Relaxed crystal structures

LaMnPN (P4/nmm), relaxed in r2SCAN:
{"group": "P4/nmm", "origin": 2, "cell": {"a": 3.787, "c": 8.354}, "sites": [["La", "2c", 0.25, 0.25, 0.3352], ["Mn", "2a", 0.75, 0.25, 0], ["P", "2c", 0.25, 0.25, 0.8439], ["N", "2c", 0.25, 0.25, 0.6366]]}

LaMnFeSi2 (I-4m2), relaxed in r2SCAN:
{"group": "I-4m2", "cell": {"a": 4.149, "c": 10.176}, "sites": [["La", "2a", 0, 0, 0], ["Mn", "2c", 0, 0.5, 0.25], ["Fe", "2d", 0, 0.5, 0.75], ["Si", "4e", 0, 0, 0.3724]]}

LaMnFeP2 (I-4m2), relaxed in r2SCAN:
{"group": "I-4m2", "cell": {"a": 3.863, "c": 11.697}, "sites": [["La", "2a", 0, 0, 0], ["Mn", "2c", 0, 0.5, 0.25], ["Fe", "2d", 0, 0.5, 0.75], ["P", "4e", 0, 0, 0.3616]]}

LaMnSi3 (I4mm), relaxed in r2SCAN:
{"group": "I4mm", "cell": {"a": 4.31, "c": 9.754}, "sites": [["La", "2a", 0, 0, 0], ["Mn", "2a", 0, 0, 0.6572], ["Si", "2a", 0, 0, 0.4125], ["Si", "4b", 0, 0.5, 0.2633]]}

La2MnFe3Si4 (C222), relaxed in r2SCAN:
{"group": "C222", "cell": {"a": 5.864, "b": 10.265, "c": 5.801}, "sites": [["La", "4k", 0.25, 0.25, 0.7536], ["Mn", "2a", 0, 0, 0], ["Fe", "2b", 0, 0.5, 0], ["Fe", "2c", 0.5, 0, 0.5], ["Fe", "2d", 0, 0, 0.5], ["Si", "8l", 0.2514, 0.1234, 0.2608]]}

La2MnFeSi4 (Amm2), relaxed in r2SCAN:
{"group": "Amm2", "cell": {"a": 4.089, "b": 4.229, "c": 17.657}, "sites": [["La", "2a", 0, 0, 0.1013], ["La", "2b", 0.5, 0, 0.8985], ["Mn", "2a", 0, 0, 0.7509], ["Fe", "2b", 0.5, 0, 0.2488], ["Si", "2a", 0, 0, 0.4637], ["Si", "2a", 0, 0, 0.3233], ["Si", "2b", 0.5, 0, 0.5357], ["Si", "2b", 0.5, 0, 0.6763]]}

La2MnFeSi2 (P-4m2), relaxed in r2SCAN:
{"group": "P-4m2", "cell": {"a": 4.193, "c": 7.303}, "sites": [["La", "2g", 0, 0.5, 0.6757], ["Mn", "1a", 0, 0, 0], ["Fe", "1b", 0.5, 0.5, 0], ["Si", "2g", 0, 0.5, 0.1843]]}

LaMnCoSi2 (I-4m2), relaxed in r2SCAN:
{"group": "I-4m2", "cell": {"a": 4.09, "c": 10.288}, "sites": [["La", "2a", 0, 0, 0], ["Mn", "2c", 0, 0.5, 0.25], ["Co", "2d", 0, 0.5, 0.75], ["Si", "4e", 0, 0, 0.3738]]}

La2MnCo3Si4 (C222), relaxed in r2SCAN:
{"group": "C222", "cell": {"a": 5.773, "b": 9.971, "c": 5.767}, "sites": [["La", "4k", 0.25, 0.25, 0.7526], ["Mn", "2a", 0, 0, 0], ["Co", "2b", 0, 0.5, 0], ["Co", "2c", 0.5, 0, 0.5], ["Co", "2d", 0, 0, 0.5], ["Si", "8l", 0.2596, 0.1144, 0.2615]]}
